Relaxed structures: Co4Si5

In Co4Si5, one Co atom in 16 (site 1 of 4) was replaced by Fe, Ru or Au. All runs used one cell of 36 atoms, in which the atoms and the lattice relaxed.

Co4Si5 (P21/m), relaxed in r2SCAN+rVV10:
{"group": "P2_1/m", "cell": {"a": 5.518, "b": 3.373, "c": 11.588, "beta": 100.37}, "sites": [["Co", "2e", 0.1047, 0.75, 0.2741], ["Co", "2e", 0.2056, 0.75, 0.0526], ["Co", "2e", 0.2766, 0.75, 0.7245], ["Co", "2e", 0.3032, 0.75, 0.498], ["Si", "2e", 0.0148, 0.75, 0.859], ["Si", "2e", 0.1107, 0.25, 0.5778], ["Si", "2e", 0.3533, 0.25, 0.3666], ["Si", "2e", 0.4715, 0.75, 0.2284], ["Si", "2e", 0.4842, 0.75, 0.9203]]}

Fe substituting for Co (site 1 of 4) in Co4Si5 (P21/m), 1 in 16, relaxed in r2SCAN:
36
Lattice="-5.5556 3.358 -0.0172 -5.5556 -3.358 -0.0172 3.4109 0 11.4635" pbc="T T T"
Co -4.521 -0.84 0.566
Co -4.507 2.519 0.595
Si -8.407 0.847 0.89
Si -2.851 0.832 0.907
Si -5.938 -2.515 1.598
Si -5.938 0.836 1.598
Si -3.46 -0.84 2.594
Si -3.405 2.519 2.615
Fe -5.576 -0.84 3.117
Co -2.129 0.814 3.144
Co -7.684 0.865 3.127
Co -5.541 2.519 3.128
Si -4.366 -2.503 4.181
Si -4.366 0.824 4.181
Si -7.068 -0.84 4.796
Si -1.512 -0.84 4.832
Co -2.761 -2.525 5.74
Co -4.952 -0.84 5.708
Co -2.761 0.846 5.74
Co -4.944 2.519 5.688
Si -6.192 0.84 6.603
Si -0.636 0.839 6.62
Si -3.328 -0.84 7.243
Si -3.338 2.519 7.242
Co -2.147 -2.524 8.305
Co -5.573 -0.84 8.293
Co -0.018 -0.84 8.297
Co -2.147 0.845 8.305
Si -4.269 -2.518 8.83
Si -4.269 0.839 8.83
Si -1.759 -0.84 9.826
Si -1.75 2.519 9.84
Si -4.84 -0.84 10.531
Si 0.704 -0.84 10.536
Co -3.18 -2.525 10.839
Co -3.18 0.846 10.839

Fe substituting for Co (site 1 of 4) in Co4Si5 (P21/m), 1 in 16, relaxed in PBEsol:
36
Lattice="-5.4883 3.3867 -0.0092 -5.4883 -3.3867 -0.0092 3.3533 0 11.4154" pbc="T T T"
Co -4.479 -0.847 0.571
Co -4.451 2.54 0.6
Si -2.832 0.838 0.908
Si -8.32 0.856 0.899
Si -5.845 -2.547 1.597
Si -5.845 0.853 1.597
Si -8.829 -0.847 2.615
Si -3.421 -0.847 2.599
Fe -5.55 -0.847 3.101
Co -7.583 0.881 3.143
Co -5.488 2.54 3.119
Co -2.095 0.812 3.153
Si -4.358 -2.524 4.17
Si -4.358 0.831 4.17
Si -7.023 -0.847 4.794
Si -1.523 -0.847 4.813
Co -2.751 -2.538 5.73
Co -4.891 -0.847 5.68
Co -2.751 0.845 5.73
Co -4.877 2.54 5.663
Si -6.1 0.849 6.589
Si -0.612 0.844 6.598
Si -3.268 -0.847 7.224
Si -3.273 2.54 7.217
Co -2.114 -2.547 8.283
Co -5.523 -0.847 8.254
Co -0.039 -0.847 8.252
Co -2.114 0.853 8.283
Si -4.242 -2.542 8.792
Si -4.242 0.848 8.792
Si -1.772 -0.847 9.791
Si -1.757 2.54 9.807
Si -4.773 -0.847 10.499
Si 0.694 -0.847 10.496
Co -3.149 -2.551 10.804
Co -3.149 0.858 10.804

Fe substituting for Co (site 1 of 4) in Co4Si5 (P21/m), 1 in 16, relaxed in r2SCAN+rVV10:
36
Lattice="-5.5379 3.3555 -0.016 -5.5379 -3.3555 -0.016 3.3976 0 11.4404" pbc="T T T"
Co -4.511 -0.839 0.566
Co -4.495 2.517 0.594
Si -8.381 0.847 0.89
Si -2.844 0.831 0.906
Si -5.918 -2.516 1.594
Si -5.918 0.838 1.594
Si -3.451 -0.839 2.592
Si -3.39 2.517 2.612
Fe -5.566 -0.839 3.111
Co -2.12 0.812 3.142
Co -7.658 0.866 3.126
Co -5.526 2.517 3.123
Si -4.358 -2.502 4.172
Si -4.358 0.824 4.172
Si -7.051 -0.839 4.79
Si -1.513 -0.839 4.824
Co -2.757 -2.525 5.731
Co -4.935 -0.839 5.696
Co -2.757 0.847 5.731
Co -4.926 2.517 5.677
Si -6.17 0.84 6.591
Si -0.632 0.838 6.607
Si -3.315 -0.839 7.229
Si -3.325 2.517 7.231
Co -2.138 -2.521 8.29
Co -5.559 -0.839 8.274
Co -0.021 -0.839 8.278
Co -2.138 0.843 8.29
Si -4.259 -2.516 8.812
Si -4.259 0.838 8.812
Si -1.756 -0.839 9.808
Si -1.748 2.517 9.822
Si -4.824 -0.839 10.512
Si 0.702 -0.839 10.516
Co -3.168 -2.523 10.819
Co -3.168 0.845 10.819

Fe substituting for Co (site 1 of 4) in Co4Si5 (P21/m), 1 in 16, relaxed in HSE06:
36
Lattice="-5.5689 3.294 -0.0118 -5.5689 -3.294 -0.0118 3.4079 0 11.478" pbc="T T T"
Co -4.54 -0.824 0.56
Co -4.533 2.471 0.598
Si -8.424 0.831 0.902
Si -2.856 0.816 0.913
Si -5.962 -2.458 1.61
Si -5.962 0.811 1.61
Si -3.489 -0.824 2.594
Si -3.43 2.471 2.622
Fe -5.57 -0.824 3.138
Co -2.129 0.792 3.135
Co -7.698 0.855 3.123
Co -5.546 2.471 3.145
Si -4.377 -2.451 4.201
Si -4.377 0.804 4.201
Si -7.068 -0.824 4.793
Si -1.507 -0.824 4.832
Co -2.769 -2.483 5.74
Co -4.974 -0.824 5.745
Co -2.769 0.836 5.74
Co -4.967 2.471 5.711
Si -6.229 0.823 6.625
Si -0.66 0.824 6.637
Si -3.342 -0.824 7.244
Si -3.365 2.471 7.244
Co -2.169 -2.482 8.312
Co -5.605 -0.824 8.328
Co -0.034 -0.824 8.318
Co -2.169 0.835 8.312
Si -4.273 -2.468 8.854
Si -4.273 0.821 8.854
Si -1.759 -0.824 9.838
Si -1.757 2.471 9.866
Si -4.872 -0.824 10.555
Si 0.695 -0.824 10.553
Co -3.19 -2.467 10.862
Co -3.19 0.82 10.862

Ru substituting for Co (site 1 of 4) in Co4Si5 (P21/m), 1 in 16, relaxed in r2SCAN:
36
Lattice="-5.5707 3.3791 -0.0213 -5.5707 -3.3791 -0.0213 3.4285 0 11.5135" pbc="T T T"
Co -4.527 -0.845 0.529
Co -4.492 2.534 0.591
Si -2.869 0.832 0.889
Si -8.44 0.857 0.867
Si -5.978 -2.602 1.548
Si -5.978 0.912 1.548
Si -8.94 -0.845 2.602
Si -3.461 -0.845 2.562
Ru -5.673 -0.845 3.106
Co -7.726 0.914 3.138
Co -5.529 2.534 3.138
Co -2.155 0.775 3.159
Si -4.332 -2.537 4.223
Si -4.332 0.847 4.223
Si -7.141 -0.845 4.924
Si -1.486 -0.845 4.857
Co -4.935 2.534 5.714
Co -2.756 -2.488 5.787
Co -4.969 -0.845 5.761
Co -2.756 0.798 5.787
Si -6.195 0.854 6.641
Si -0.624 0.835 6.663
Si -3.339 -0.845 7.311
Si -3.326 2.534 7.256
Co -2.148 -2.552 8.345
Co -5.572 -0.845 8.333
Co -0.018 -0.845 8.325
Co -2.148 0.863 8.345
Si -4.28 -2.545 8.856
Si -4.28 0.855 8.856
Si -1.768 -0.845 9.847
Si -1.735 2.534 9.876
Si -4.825 -0.845 10.563
Si 0.7 -0.845 10.561
Co -3.184 -2.559 10.863
Co -3.184 0.869 10.863

Ru substituting for Co (site 1 of 4) in Co4Si5 (P21/m), 1 in 16, relaxed in PBEsol:
36
Lattice="-5.4496 3.4393 -0.0021 -5.4496 -3.4393 -0.0021 3.3146 0 11.438" pbc="T T T"
Co -4.451 -0.86 0.545
Co -4.381 2.579 0.608
Si -2.826 0.842 0.888
Si -8.276 0.877 0.886
Si -5.815 -2.674 1.554
Si -5.815 0.954 1.554
Si -8.689 -0.86 2.64
Si -3.401 -0.86 2.566
Ru -5.641 -0.86 3.073
Co -5.415 2.579 3.141
Co -2.095 0.76 3.18
Co -7.544 0.959 3.178
Si -4.312 -2.578 4.207
Si -4.312 0.858 4.207
Si -1.516 -0.86 4.847
Si -7.054 -0.86 4.942
Co -4.876 -0.86 5.715
Co -4.836 2.579 5.681
Co -2.743 -2.538 5.778
Co -2.743 0.819 5.778
Si -0.597 0.848 6.626
Si -6.047 0.872 6.624
Si -3.244 2.579 7.244
Si -3.253 -0.86 7.286
Co -2.104 -2.596 8.315
Co -5.489 -0.86 8.28
Co -0.055 -0.86 8.257
Co -2.104 0.876 8.315
Si -4.242 -2.588 8.809
Si -4.242 0.869 8.809
Si -1.787 -0.86 9.795
Si -1.751 2.579 9.826
Si -4.719 -0.86 10.523
Si 0.677 -0.86 10.5
Co -3.135 -2.605 10.814
Co -3.135 0.886 10.814

Ru substituting for Co (site 1 of 4) in Co4Si5 (P21/m), 1 in 16, relaxed in r2SCAN+rVV10:
36
Lattice="-5.5465 3.3793 -0.0196 -5.5465 -3.3793 -0.0196 3.4102 0 11.4897" pbc="T T T"
Co -4.517 -0.845 0.529
Co -4.472 2.534 0.593
Si -2.859 0.831 0.888
Si -8.406 0.858 0.868
Si -5.95 -2.608 1.544
Si -5.95 0.918 1.544
Si -8.891 -0.845 2.605
Si -3.451 -0.845 2.555
Ru -5.663 -0.845 3.097
Co -7.69 0.923 3.139
Co -5.506 2.534 3.135
Co -2.144 0.767 3.158
Si -4.322 -2.537 4.215
Si -4.322 0.848 4.215
Si -7.118 -0.845 4.92
Si -1.484 -0.845 4.852
Co -4.945 -0.845 5.744
Co -4.913 2.534 5.703
Co -2.75 -2.488 5.779
Co -2.75 0.799 5.779
Si -0.618 0.835 6.649
Si -6.164 0.855 6.629
Si -3.307 2.534 7.245
Si -3.321 -0.845 7.3
Co -2.136 -2.553 8.33
Co -5.551 -0.845 8.313
Co -0.023 -0.845 8.305
Co -2.136 0.863 8.33
Si -4.267 -2.546 8.837
Si -4.267 0.856 8.837
Si -1.766 -0.845 9.828
Si -1.73 2.534 9.858
Si -4.803 -0.845 10.543
Si 0.696 -0.845 10.539
Co -3.17 -2.56 10.842
Co -3.17 0.87 10.842

Ru substituting for Co (site 1 of 4) in Co4Si5 (P21/m), 1 in 16, relaxed in HSE06:
36
Lattice="-5.591 3.3145 -0.0162 -5.591 -3.3145 -0.0162 3.4304 0 11.5247" pbc="T T T"
Co -4.537 -0.829 0.528
Co -4.539 2.486 0.584
Si -8.469 0.838 0.878
Si -2.878 0.819 0.894
Si -6.017 -2.532 1.564
Si -6.017 0.875 1.564
Si -3.462 -0.829 2.577
Si -3.434 2.486 2.611
Ru -5.648 -0.829 3.133
Co -7.759 0.868 3.138
Co -5.563 2.486 3.148
Co -2.168 0.789 3.154
Si -4.336 -2.494 4.239
Si -4.336 0.837 4.239
Si -7.147 -0.829 4.91
Si -1.483 -0.829 4.85
Co -4.962 2.486 5.738
Co -2.765 -2.443 5.787
Co -4.994 -0.829 5.791
Co -2.765 0.785 5.787
Si -6.24 0.834 6.66
Si -0.649 0.823 6.676
Si -3.367 -0.829 7.31
Si -3.35 2.486 7.255
Co -2.174 -2.502 8.349
Co -0.034 -0.829 8.346
Co -2.174 0.844 8.349
Co -5.611 -0.829 8.363
Si -4.287 -2.496 8.878
Si -4.287 0.839 8.878
Si -1.767 -0.829 9.864
Si -1.748 2.486 9.89
Si -4.866 -0.829 10.582
Si 0.695 -0.829 10.577
Co -3.195 -2.5 10.885
Co -3.195 0.842 10.885

Au substituting for Co (site 1 of 4) in Co4Si5 (P21/m), 1 in 16, relaxed in r2SCAN:
36
Lattice="-5.5153 3.4622 -0.0326 -5.5153 -3.4622 -0.0326 3.4195 0 11.4497" pbc="T T T"
Co -4.505 2.597 0.542
Co -4.46 -0.866 0.572
Si -8.398 0.851 0.81
Si -2.883 0.88 0.843
Si -5.953 -2.733 1.488
Si -5.953 1.002 1.488
Si -3.226 -0.866 2.54
Si -3.417 2.597 2.537
Au -5.574 -0.866 3.079
Co -7.648 0.839 3.103
Co -2.133 0.892 3.136
Co -5.538 2.597 3.099
Si -4.255 -2.695 4.231
Si -4.255 0.964 4.231
Si -1.485 -0.866 4.845
Si -7.109 -0.866 4.981
Co -4.874 -0.866 5.666
Co -4.865 2.597 5.694
Co -2.699 -2.549 5.767
Co -2.699 0.818 5.767
Si -6.079 0.873 6.592
Si -0.564 0.858 6.624
Si -3.248 2.597 7.247
Si -3.269 -0.866 7.268
Co -5.498 -0.866 8.243
Co -2.099 -2.597 8.298
Co 0.009 -0.866 8.285
Co -2.099 0.866 8.298
Si -4.242 -2.602 8.776
Si -4.242 0.871 8.776
Si -1.733 -0.866 9.794
Si -1.737 2.597 9.771
Si -4.759 -0.866 10.459
Si 0.75 -0.866 10.505
Co -3.13 -2.594 10.783
Co -3.13 0.863 10.783

Au substituting for Co (site 1 of 4) in Co4Si5 (P21/m), 1 in 16, relaxed in PBEsol:
36
Lattice="-5.4681 3.4705 -0.0271 -5.4681 -3.4705 -0.0271 3.3789 0 11.429" pbc="T T T"
Co -4.466 2.603 0.541
Co -4.432 -0.868 0.576
Si -8.34 0.853 0.817
Si -2.872 0.883 0.844
Si -5.886 -2.739 1.492
Si -5.886 1.004 1.492
Si -3.185 -0.868 2.542
Si -3.382 2.603 2.544
Au -5.537 -0.868 3.073
Co -7.577 0.838 3.119
Co -2.109 0.897 3.146
Co -5.507 2.603 3.098
Si -4.245 -2.698 4.23
Si -4.245 0.963 4.23
Si -1.5 -0.868 4.835
Si -7.075 -0.868 4.964
Co -4.83 -0.868 5.652
Co -4.825 2.603 5.687
Co -2.692 -2.558 5.771
Co -2.692 0.823 5.771
Si -6.017 0.872 6.591
Si -0.548 0.863 6.618
Si -3.206 2.603 7.238
Si -3.228 -0.868 7.255
Co -5.467 -0.868 8.227
Co -2.076 -2.602 8.293
Co -0.006 -0.868 8.265
Co -2.076 0.867 8.293
Si -4.223 -2.608 8.761
Si -4.223 0.873 8.761
Si -1.741 -0.868 9.786
Si -1.747 2.603 9.76
Si -4.715 -0.868 10.446
Si 0.745 -0.868 10.49
Co -3.11 -2.6 10.771
Co -3.11 0.865 10.771

Au substituting for Co (site 1 of 4) in Co4Si5 (P21/m), 1 in 16, relaxed in r2SCAN+rVV10:
36
Lattice="-5.4993 3.4563 -0.0315 -5.4993 -3.4563 -0.0315 3.4074 0 11.4288" pbc="T T T"
Co -4.494 2.592 0.541
Co -4.452 -0.864 0.573
Si -8.375 0.849 0.811
Si -2.876 0.879 0.842
Si -5.933 -2.727 1.486
Si -5.933 0.998 1.486
Si -3.214 -0.864 2.538
Si -3.407 2.592 2.535
Au -5.56 -0.864 3.075
Co -7.624 0.836 3.103
Co -2.125 0.892 3.134
Co -5.526 2.592 3.094
Si -4.247 -2.69 4.224
Si -4.247 0.962 4.224
Si -1.485 -0.864 4.837
Si -7.092 -0.864 4.972
Co -4.859 -0.864 5.655
Co -4.85 2.592 5.684
Co -2.695 -2.545 5.759
Co -2.695 0.817 5.759
Si -6.06 0.871 6.58
Si -0.561 0.857 6.612
Si -3.236 2.592 7.235
Si -3.259 -0.864 7.256
Co -5.486 -0.864 8.227
Co -2.091 -2.592 8.284
Co 0.006 -0.864 8.268
Co -2.091 0.864 8.284
Si -4.233 -2.598 8.76
Si -4.233 0.87 8.76
Si -1.731 -0.864 9.779
Si -1.735 2.592 9.754
Si -4.746 -0.864 10.441
Si 0.747 -0.864 10.486
Co -3.12 -2.589 10.765
Co -3.12 0.861 10.765

Au substituting for Co (site 1 of 4) in Co4Si5 (P21/m), 1 in 16, relaxed in HSE06:
36
Lattice="-5.4971 3.4265 -0.0256 -5.4971 -3.4265 -0.0256 3.3939 0 11.4258" pbc="T T T"
Co -4.505 2.57 0.54
Co -4.462 -0.857 0.574
Si -8.379 0.843 0.814
Si -2.882 0.87 0.839
Si -5.947 -2.712 1.495
Si -5.947 0.999 1.495
Si -3.231 -0.857 2.54
Si -3.422 2.57 2.532
Au -5.566 -0.857 3.079
Co -7.626 0.83 3.108
Co -2.129 0.884 3.134
Co -5.527 2.57 3.106
Si -4.244 -2.671 4.234
Si -4.244 0.957 4.234
Si -1.481 -0.857 4.844
Si -7.081 -0.857 4.981
Co -4.861 -0.857 5.66
Co -4.852 2.57 5.695
Co -2.699 -2.526 5.755
Co -2.699 0.813 5.755
Si -0.575 0.849 6.617
Si -6.072 0.864 6.592
Si -3.248 2.57 7.232
Si -3.264 -0.857 7.252
Co -5.493 -0.857 8.24
Co -2.102 -2.575 8.282
Co -0.009 -0.857 8.278
Co -2.102 0.862 8.282
Si -4.226 -2.577 8.769
Si -4.226 0.863 8.769
Si -1.734 -0.857 9.772
Si -1.734 2.57 9.754
Si -4.746 -0.857 10.448
Si 0.74 -0.857 10.488
Co -3.114 -2.569 10.776
Co -3.114 0.856 10.776
